Relaxed surfaces of FeMnNi2B4 (Imm2)

Miller indices refer to the conventional cell with roughly a = 2.9 Å, b = 2.9 Å, c = 14.9 Å. A slab's termination, or an adsorbate's site, needn't be the most stable one. Unless it was free, the lattice is the bulk crystal's, which may come from another functional.

A (001) slab (8 B, 2 Fe, 2 Mn and 4 Ni atoms, net moment 0.1 μB), relaxed in r2SCAN with the first 8 atoms held:
16
Lattice="2.9307 0 0 0 2.9571 0 0 0 27.6706" pbc="T T F"
Mn 0 0 10.897
B 1.465 1.479 11.489
B 0 1.479 12.5
Ni 1.465 0 13.081
Ni 0 1.479 14.59
B 1.465 0 15.157
B 1.465 1.479 16.165
Fe 0 0 16.752
Ni 1.465 0 7.259
B 0 1.479 7.656
B 0 0 8.692
Fe 1.465 1.479 9.315
Mn 1.465 1.479 18.335
B 0 0 18.967
B 1.465 0 20.006
Ni 0 1.479 20.41

A (112) slab (48 B, 12 Fe, 12 Mn and 24 Ni atoms), relaxed in r2SCAN with the first 32 atoms held:
96
Lattice="4.1634 0 0 -0.0374 15.4702 0 0 0 25.0504" pbc="T T F"
B 0.037 6.544 11.15
B 0.019 14.279 11.15
B 3.169 2.734 11.166
B 3.151 10.469 11.166
Ni 1.088 3.293 11.322
Fe 2.119 7.109 11.308
Ni 1.069 11.028 11.322
Fe 2.1 14.844 11.308
Mn 0.056 0.91 11.737
Ni 3.169 4.747 11.728
Mn 0.037 8.645 11.737
Ni 3.151 12.482 11.728
B 2.138 1.48 11.896
B 1.088 5.293 11.881
B 2.119 9.215 11.896
B 1.069 13.028 11.881
B 1.106 2.174 13.17
B 2.138 5.984 13.154
B 1.088 9.909 13.17
B 2.119 13.719 13.154
Ni 3.188 2.733 13.327
Fe 0.056 6.549 13.312
Ni 3.169 10.468 13.327
Fe 0.037 14.284 13.312
Mn 2.156 0.349 13.741
Ni 1.106 4.186 13.733
Mn 2.138 8.085 13.741
Ni 1.088 11.921 13.733
B 0.075 0.92 13.901
B 3.188 4.733 13.885
B 0.056 8.655 13.901
B 3.169 12.468 13.885
B 3.172 3.911 7.239
B 4.13 7.696 7.194
B 3.153 11.646 7.239
B 4.111 15.431 7.194
Fe 2.104 0.474 7.412
Ni 1.039 4.377 7.407
Fe 2.085 8.209 7.412
Ni 1.02 12.112 7.407
B 2.098 2.594 7.635
B 2.08 10.329 7.635
Mn -0.001 2.004 7.702
Ni 3.152 5.853 7.741
B 1.03 6.409 7.692
Mn -0.02 9.739 7.702
Ni 3.133 13.588 7.741
B 1.011 14.144 7.692
B 1.089 3.282 9.089
B 2.07 7.055 9.115
B 1.07 11.017 9.089
B 2.051 14.79 9.115
Fe 0 7.67 9.325
Fe -0.019 15.405 9.325
Ni 3.14 3.842 9.362
Ni 3.121 11.577 9.362
Mn 2.117 1.467 9.714
Mn 2.098 9.202 9.714
Ni 1.053 5.309 9.759
Ni 1.034 13.044 9.759
B 0.037 2.044 9.877
B 3.143 5.85 9.88
B 0.018 9.779 9.877
B 3.124 13.585 9.88
B 3.192 1.614 15.175
B 0.077 5.425 15.162
B 3.173 9.349 15.175
B 0.058 13.16 15.162
Ni 1.106 2.16 15.293
Fe 2.157 6 15.315
Ni 1.087 9.895 15.293
Fe 2.138 13.735 15.315
Ni 3.187 3.628 15.69
Mn 0.065 7.525 15.745
Ni 3.169 11.363 15.69
Mn 0.047 15.26 15.745
B 2.145 0.403 15.95
B 2.126 8.139 15.95
B 1.132 4.192 15.951
B 1.113 11.927 15.951
Ni 3.238 1.604 17.32
B 2.17 4.845 17.349
Fe 0.054 5.444 17.282
Ni 3.219 9.339 17.32
B 2.151 12.58 17.349
Fe 0.036 13.18 17.282
B 1.116 1.051 17.354
B 1.097 8.786 17.354
Ni 1.122 3.084 17.643
Ni 1.103 10.819 17.643
B 3.277 3.567 17.804
Mn 2.17 6.97 17.786
B 3.259 11.302 17.804
Mn 2.152 14.705 17.786
B 0.066 7.489 17.888
B 0.048 15.224 17.888

A (110) slab (40 B, 10 Fe, 10 Mn and 20 Ni atoms), relaxed in r2SCAN:
80
Lattice="4.1634 0 0 0 14.8995 0 0 0 24.688" pbc="T T F"
B 3.157 11.844 7.225
B 0.964 14.333 7.246
Ni 1.011 12.344 7.284
Ni 3.128 13.82 7.287
B 2.081 0.512 8.046
B 2.081 10.698 7.973
Mn 2.091 2.668 8.146
B 0.031 3.198 8.18
B 4.129 8.031 8.214
Mn 4.141 10.139 8.191
Fe 0.034 1.072 8.257
Fe 2.084 8.586 8.294
B 3.16 4.317 9.03
B 1.036 6.907 9.014
Ni 1.046 4.828 9.177
Ni 3.15 6.399 9.184
B 1.076 11.733 9.204
B 3.12 14.424 9.227
Ni 3.13 12.323 9.349
Ni 1.064 13.834 9.359
B 2.128 3.316 10.207
B 2.072 7.921 10.216
B 0.013 0.506 10.309
Fe 2.096 1.096 10.287
Mn 0.024 2.672 10.259
Fe 0.001 8.571 10.277
Mn 2.1 10.146 10.258
B 0.023 10.739 10.281
Ni 3.162 4.859 11.248
Ni 1.057 6.386 11.242
B 1.075 4.292 11.255
B 3.146 6.946 11.257
B 3.158 11.744 11.349
Ni 1.071 12.31 11.367
Ni 3.147 13.84 11.377
B 1.063 14.401 11.364
Mn 2.127 2.702 12.319
B 0.045 3.273 12.321
B 0.028 7.977 12.318
Fe 2.108 8.546 12.313
B 2.128 0.527 12.37
Fe 0.048 1.096 12.375
Mn 0.029 10.152 12.369
B 2.111 10.723 12.367
B 3.162 4.294 13.34
Ni 1.085 4.86 13.322
Ni 3.173 6.39 13.311
B 1.094 6.952 13.324
B 1.081 11.742 13.433
Ni 3.158 12.309 13.44
Ni 1.099 13.836 13.446
B 3.173 14.396 13.432
Fe 2.155 1.121 14.411
Mn 0.056 2.696 14.43
B 2.133 3.289 14.407
B 2.143 7.956 14.38
Fe 0.061 8.546 14.401
Mn 2.133 10.122 14.429
B 0.084 0.471 14.472
B 0.028 10.765 14.481
Ni 3.189 4.874 15.339
Ni 1.093 6.384 15.33
B 1.08 4.283 15.484
B 3.2 6.974 15.461
Ni 1.11 12.278 15.511
Ni 3.169 13.849 15.504
B 3.16 11.767 15.658
B 1.12 14.358 15.674
Fe 0.072 1.136 16.394
Fe 2.123 8.522 16.432
B 2.191 0.582 16.474
Mn 2.179 2.69 16.497
Mn 0.065 10.118 16.542
B 2.125 10.649 16.508
B 0.076 7.963 16.642
B 0.075 3.249 16.715
Ni 1.145 4.894 17.405
Ni 3.192 6.37 17.401
B 1.193 6.883 17.442
B 3.163 4.395 17.464

A (114) slab (48 B, 12 Fe, 12 Mn and 24 Ni atoms), relaxed in r2SCAN with the first 36 atoms held:
96
Lattice="4.1634 0 0 -0.0747 17.0682 0 0 0 24.7184" pbc="T T F"
B 0.019 8.352 10.31
B 2.063 16.886 10.31
B 0.037 4.916 10.774
B 2.082 13.45 10.774
Ni 3.169 3.033 10.914
Ni 1.05 11.567 10.914
Fe 2.119 5.428 11.06
Fe 0 13.962 11.06
B 1.088 3.528 11.191
B 3.132 12.062 11.191
B 1.106 0.193 11.712
B 3.151 8.727 11.712
Mn 0.037 6.82 11.838
Mn 2.082 15.354 11.838
Ni 3.188 0.7 11.995
Ni 1.069 9.234 11.995
B 2.119 7.337 12.127
B 0 15.871 12.127
B 2.138 3.901 12.591
B 0.019 12.435 12.591
Ni 1.106 2.017 12.731
Ni 3.151 10.551 12.731
Fe 0.056 4.413 12.878
Fe 2.1 12.947 12.878
B 3.188 2.513 13.008
B 1.069 11.047 13.008
B 1.088 7.712 13.529
B 3.132 16.246 13.529
Mn 2.138 5.804 13.655
Mn 0.019 14.339 13.655
Ni 3.169 8.219 13.812
Ni 1.05 16.753 13.812
B 0.056 6.321 13.944
B 2.1 14.856 13.944
B 0.075 2.885 14.408
B 2.119 11.419 14.408
B 4.103 6.942 7.214
B 1.983 15.477 7.214
Ni 3.121 5.142 7.456
B 1.016 5.647 7.532
Fe 2.06 7.424 7.536
Ni 1.002 13.677 7.456
B 3.06 14.181 7.532
Fe -0.06 15.959 7.536
B 1.105 2.215 8.117
B 3.15 10.749 8.117
Mn 2.082 0.285 8.191
B 0.013 0.874 8.244
Mn -0.037 8.82 8.191
B 2.058 9.408 8.244
Ni 3.118 2.653 8.401
Ni 0.999 11.187 8.401
Ni 1.04 4.042 8.938
Ni 3.084 12.576 8.938
B 2.067 5.92 8.979
B -0.052 14.455 8.979
B 3.14 4.487 9.35
Fe 0.027 6.454 9.33
B 1.021 13.021 9.35
Fe 2.072 14.988 9.33
B 3.182 1.214 9.827
B 1.063 9.748 9.827
Mn 2.102 7.861 10.012
Mn -0.017 16.395 10.012
Ni 1.083 1.717 10.192
Ni 3.128 10.252 10.192
Ni 3.196 0.993 14.526
Ni 1.077 9.527 14.526
Fe 2.166 3.378 14.686
Fe 0.047 11.912 14.686
B 1.129 1.496 14.884
B 3.173 10.03 14.884
Mn 0.085 4.774 15.406
B 3.174 6.743 15.377
Mn 2.13 13.308 15.406
B 1.055 15.277 15.377
B 2.12 5.3 15.747
B 0.001 13.834 15.747
Ni 1.079 7.198 15.793
Ni 3.123 15.732 15.793
Ni 1.104 0.042 16.328
Ni 3.149 8.576 16.328
B 2.15 1.809 16.397
B 0.031 10.343 16.397
Fe 0.042 2.409 16.461
Fe 2.086 10.943 16.461
B 3.276 0.5 16.597
B 1.157 9.034 16.597
B 1.086 5.571 17.189
B 3.13 14.105 17.189
Mn 2.147 3.745 17.31
Ni 3.195 6.059 17.279
Mn 0.028 12.279 17.31
Ni 1.076 14.593 17.279
B 0.043 4.261 17.526
B 2.088 12.795 17.526
